Relaxed structures: Cmc21 Bi2SiO5(110) on I-42d MgGeP2(110)

2 cells of Bi2SiO5(110) on 2 of MgGeP2(110), with [1-10] along [1-10]; the film is strained by +1.0% and −0.3% in the plane and +0.0% along its normal. The learned potential PET-MAD placed the film on the substrate, for up to three pairs of terminations. DFT then relaxed up to 6 Å on each side of the interface, with the rest of the substrate held and the rest of the film rigid, and the same atoms of each slab alone.

The interface (32 Bi, 18 Ge, 18 Mg, 80 O, 36 P and 16 Si atoms), relaxed in r2SCAN+rVV10:
200
Lattice="4.9471 6.4462 0 -8.3994 6.4462 0 0 0 51.84" pbc="T T F"
P -1.835 3.839 6.795
P -3.561 10.285 6.795
P -5.828 7.289 7.167
P 0.845 7.289 7.167
Mg -1.486 6.226 7.472
Mg -3.212 12.672 7.472
Ge -3.73 3.086 7.598
Ge -5.456 9.532 7.598
Mg -0.878 3.228 9.105
P -5.183 4.101 9.051
P 1.49 4.102 9.051
Mg -2.604 9.674 9.105
Ge -5.035 6.43 9.183
Ge 1.638 6.43 9.183
P -2.831 7.166 9.368
P 3.842 7.166 9.368
P -6.16 7.145 11.111
P 0.513 7.145 11.111
Mg 2.468 3.22 11.254
P -1.818 4.115 11.337
Ge -8.376 6.443 11.265
Ge -1.702 6.443 11.265
Mg 0.742 9.666 11.254
P -3.544 10.561 11.337
P -0.975 0.903 13.157
P -2.701 7.349 13.157
Ge -0.863 3.223 13.279
Mg -5.063 6.446 13.279
Mg 1.61 6.446 13.279
Ge -2.589 9.669 13.279
P 1.349 3.932 13.402
P -0.377 10.378 13.402
P -1.988 3.932 15.188
P -3.714 10.378 15.188
Mg 0 0 15.311
Ge -4.2 3.223 15.311
Ge 2.474 3.223 15.311
Mg -1.726 6.446 15.311
P -6.038 7.349 15.433
P 0.635 7.349 15.433
P -5.175 4.126 17.22
P 1.498 4.126 17.22
Mg -0.863 3.223 17.342
Ge -5.063 6.446 17.342
Ge 1.61 6.446 17.342
Mg -2.589 9.669 17.342
P -2.851 7.155 17.465
P 3.823 7.155 17.465
P -6.219 7.191 19.209
P 0.515 7.102 19.292
Mg 2.408 3.285 19.448
Ge -1.714 6.438 19.37
Ge 4.916 6.452 19.408
Mg 0.745 9.613 19.365
P -1.851 4.109 19.459
P -3.598 10.57 19.512
Mg -5.033 6.331 21.222
Ge -0.857 3.111 21.309
P -2.706 7.336 21.276
P -0.847 0.813 21.424
Ge -2.641 9.669 21.434
Mg 1.687 6.552 21.51
P -0.411 10.296 21.533
P 1.294 4.019 21.684
P -2.149 4.032 23.046
P -6.413 7.105 23.134
Ge -5.828 9.323 23.279
Mg -1.543 6.562 23.361
Ge 0.604 9.625 23.495
P -3.635 10.078 23.494
P 0.82 7.373 23.764
Mg -3.602 12.471 24.683
O -5.147 4.199 24.88
O 1.921 3.224 24.998
O -2.295 6.487 25.118
Bi -0.828 3.363 25.193
Bi -4.979 6.403 25.151
O -0.936 1.25 25.361
O 3.499 5.15 26.035
O -6.965 5.957 26.005
O -2.738 3.058 26.117
Si 2.647 3.833 26.318
Bi 2.032 7.341 26.287
Si -1.627 6.98 26.478
O -0.645 8.253 26.492
Bi -1.828 10.214 26.511
O -4.833 9.089 27.011
O -0.729 5.742 27.098
O 1.417 4.15 27.381
O -2.871 7.312 27.52
Bi -7.592 7.386 27.836
Bi -3.224 4.259 27.937
Si 0.122 4.806 28.168
Si -4.174 8.083 28.175
O -0.509 10.433 28.246
O 3.663 7.08 28.423
O -0.934 3.649 28.543
O -5.305 7 28.537
O -2.694 11.838 28.583
O 1.527 8.727 28.654
O 0.656 5.76 29.343
O -3.599 9.013 29.351
Bi -4.687 11.264 29.447
Bi -0.427 7.993 29.469
Bi -1.757 1.915 30.073
Bi -6.031 5.168 30.054
O 0.754 1.499 30.172
O -3.481 4.733 30.198
O 3.092 6.286 30.985
O -1.108 9.509 30.985
O 2.334 3.567 31.136
O -1.865 6.79 31.136
O 0.967 7.863 31.105
O -3.232 11.086 31.105
Si 1.451 2.252 31.421
Si -2.749 5.475 31.421
Bi 1.131 5.718 31.748
Bi -3.069 8.941 31.748
O -1.786 4.367 32.187
O -5.986 7.59 32.187
O 0.246 2.668 32.485
O -3.953 5.891 32.485
Bi 0.465 9.177 32.931
Bi -3.735 12.4 32.931
Si -1.058 3.328 33.258
Si -5.258 6.551 33.258
O -2.124 2.158 33.559
O -6.323 5.381 33.559
O 2.531 5.565 33.571
O -1.669 8.788 33.571
O 0.404 7.146 33.69
O -3.796 10.37 33.69
O -0.502 4.215 34.482
O -4.702 7.438 34.482
Bi -1.603 6.502 34.611
Bi -5.802 9.725 34.611
Bi 2.054 6.903 35.208
Bi -2.145 10.126 35.208
O 4.528 6.473 35.33
O 0.329 9.696 35.33
O 1.95 4.798 36.127
O -2.25 8.021 36.127
O -0.175 6.375 36.248
O -4.374 9.598 36.248
O 1.192 2.079 36.279
O -3.007 5.302 36.279
Si 0.309 0.764 36.563
Si -3.891 3.987 36.563
Bi -0.011 4.23 36.89
Bi -4.211 7.453 36.89
O -2.929 2.879 37.33
O -7.128 6.102 37.33
O -0.896 1.179 37.627
O -5.095 4.403 37.627
Bi -0.677 7.689 38.074
Bi -4.877 10.912 38.074
Si -2.2 1.84 38.4
Si -6.4 5.063 38.4
O 1.389 4.077 38.713
O 1.681 7.116 38.701
O -2.811 7.3 38.713
O -2.518 10.339 38.701
O -0.738 5.658 38.832
O -4.938 8.881 38.832
O -1.645 2.727 39.624
O -5.844 5.95 39.624
Bi -2.711 5.028 39.693
Bi -6.91 8.251 39.693
Bi 0.889 5.361 40.386
Bi -3.311 8.584 40.386
O 3.233 4.796 40.516
O -0.967 8.019 40.516
O -0.311 0.623 40.858
O -4.511 3.846 40.858
O 0.799 3.261 41.254
O -3.4 6.484 41.254
O -1.369 4.804 41.445
O -5.568 8.027 41.445
Si 4.048 5.737 41.529
Si -0.152 8.96 41.529
Bi -1.06 2.489 41.93
Bi -5.26 5.712 41.93
O 1.081 8.066 42.136
O -3.119 11.289 42.136
O 2.996 6.265 42.711
O -1.203 9.488 42.711
Bi -1.736 5.863 43.254
Si 1.597 6.968 43.27
Bi -5.936 9.086 43.254
Si -2.603 10.191 43.27
O 0.436 1.52 43.434
O -3.763 4.743 43.434
O 0.519 5.813 43.424
O -3.68 9.036 43.424
O -1.416 4.071 44.444
O -5.616 7.294 44.444
O 1.971 7.897 44.542
O -2.229 11.12 44.542
Bi -3.296 3.506 45.036
Bi -7.496 6.73 45.036

The strained slab of Cmc21 Bi2SiO5(110) alone (32 Bi, 80 O and 16 Si atoms), relaxed in r2SCAN+rVV10:
128
Lattice="4.9471 6.4462 0 -8.3994 6.4462 0 0 0 33.6" pbc="T T F"
Bi -0.476 2.845 6.69
Bi -4.676 6.066 6.692
O 1.596 3.077 7.166
O -2.603 6.299 7.166
O -0.539 0.897 7.312
O -4.738 4.117 7.312
O -1.793 2.994 8.281
O 3.218 5.025 8.31
O -5.994 6.217 8.283
O -0.982 8.248 8.31
Si 2.384 3.68 8.445
Si -1.815 6.903 8.445
Bi 2.58 7.183 8.483
Bi -1.619 10.406 8.484
O -0.776 5.734 9.011
O -4.976 8.957 9.011
O 1.174 3.885 9.562
O -3.025 7.108 9.563
Bi -3.116 4.178 9.772
Bi -7.316 7.401 9.772
Si 0.01 4.852 10.187
Si -4.189 8.075 10.187
O 3.709 7.098 10.277
O -0.49 10.321 10.278
O 1.573 8.632 10.457
O -2.627 11.855 10.457
O -1.132 3.949 10.867
O -5.332 7.173 10.866
O 0.735 5.875 11.193
O -3.465 9.098 11.193
Bi -0.429 8.003 11.324
Bi -4.629 11.226 11.324
Bi -1.78 1.89 12.027
Bi -5.979 5.113 12.027
O 0.666 1.506 12.085
O -3.533 4.729 12.085
O 3.077 6.264 12.874
O -1.122 9.487 12.874
O 2.32 3.545 13.026
O -1.88 6.768 13.026
O 0.953 7.841 12.995
O -3.247 11.064 12.995
Si 1.436 2.23 13.311
Si -2.763 5.453 13.311
Bi 1.117 5.695 13.638
Bi -3.083 8.919 13.638
O -1.801 4.345 14.077
O -6.001 7.568 14.077
O 0.232 2.645 14.375
O -3.968 5.869 14.375
Bi 0.45 9.155 14.821
Bi -3.75 12.378 14.821
Si -1.073 3.306 15.148
Si -5.272 6.529 15.148
O -2.138 2.136 15.448
O -6.338 5.359 15.448
O 2.516 5.543 15.461
O -1.684 8.766 15.461
O 0.389 7.124 15.579
O -3.81 10.347 15.579
O -0.517 4.193 16.372
O -4.717 7.416 16.372
Bi -1.617 6.48 16.501
Bi -5.817 9.703 16.501
Bi 2.04 6.881 17.098
Bi -2.16 10.104 17.098
O 4.514 6.45 17.22
O 0.314 9.674 17.22
O 1.935 4.775 18.017
O -2.265 7.999 18.017
O -0.189 6.353 18.138
O -4.389 9.576 18.138
O 1.178 2.057 18.168
O -3.022 5.28 18.168
Si 0.294 0.742 18.453
Si -3.905 3.965 18.453
Bi -0.026 4.207 18.78
Bi -4.225 7.43 18.78
O -2.943 2.857 19.22
O -7.143 6.08 19.22
O -0.91 1.157 19.517
O -5.11 4.38 19.517
Bi -0.692 7.666 19.964
Bi -4.892 10.889 19.964
Si -2.215 1.818 20.29
Si -6.414 5.041 20.29
O 1.374 4.055 20.603
O 1.667 7.094 20.591
O -2.825 7.278 20.603
O -2.533 10.317 20.591
O -0.753 5.636 20.722
O -4.952 8.859 20.722
O -1.659 2.705 21.514
O -5.859 5.928 21.514
Bi -2.725 5.006 21.583
Bi -6.925 8.229 21.583
Bi 0.874 5.339 22.276
Bi -3.325 8.562 22.276
O 3.218 4.774 22.406
O -0.982 7.997 22.406
O -0.326 0.601 22.748
O -4.526 3.824 22.748
O 0.785 3.239 23.143
O -3.415 6.462 23.143
O -1.383 4.782 23.335
O -5.583 8.005 23.335
Si 4.033 5.715 23.419
Si -0.166 8.938 23.419
Bi -1.075 2.467 23.82
Bi -5.275 5.69 23.82
O 1.066 8.043 24.026
O -3.134 11.266 24.026
O 2.982 6.242 24.6
O -1.218 9.466 24.6
Bi -1.751 5.841 25.144
Bi -5.95 9.064 25.144
Si 1.582 6.946 25.159
Si -2.617 10.168 25.159
O 0.422 1.498 25.324
O -3.778 4.721 25.324
O 0.505 5.791 25.314
O -3.695 9.014 25.314
O -1.431 4.049 26.334
O -5.63 7.272 26.334
O 1.956 7.875 26.432
O -2.243 11.098 26.432
Bi -3.311 3.484 26.926
Bi -7.511 6.707 26.926
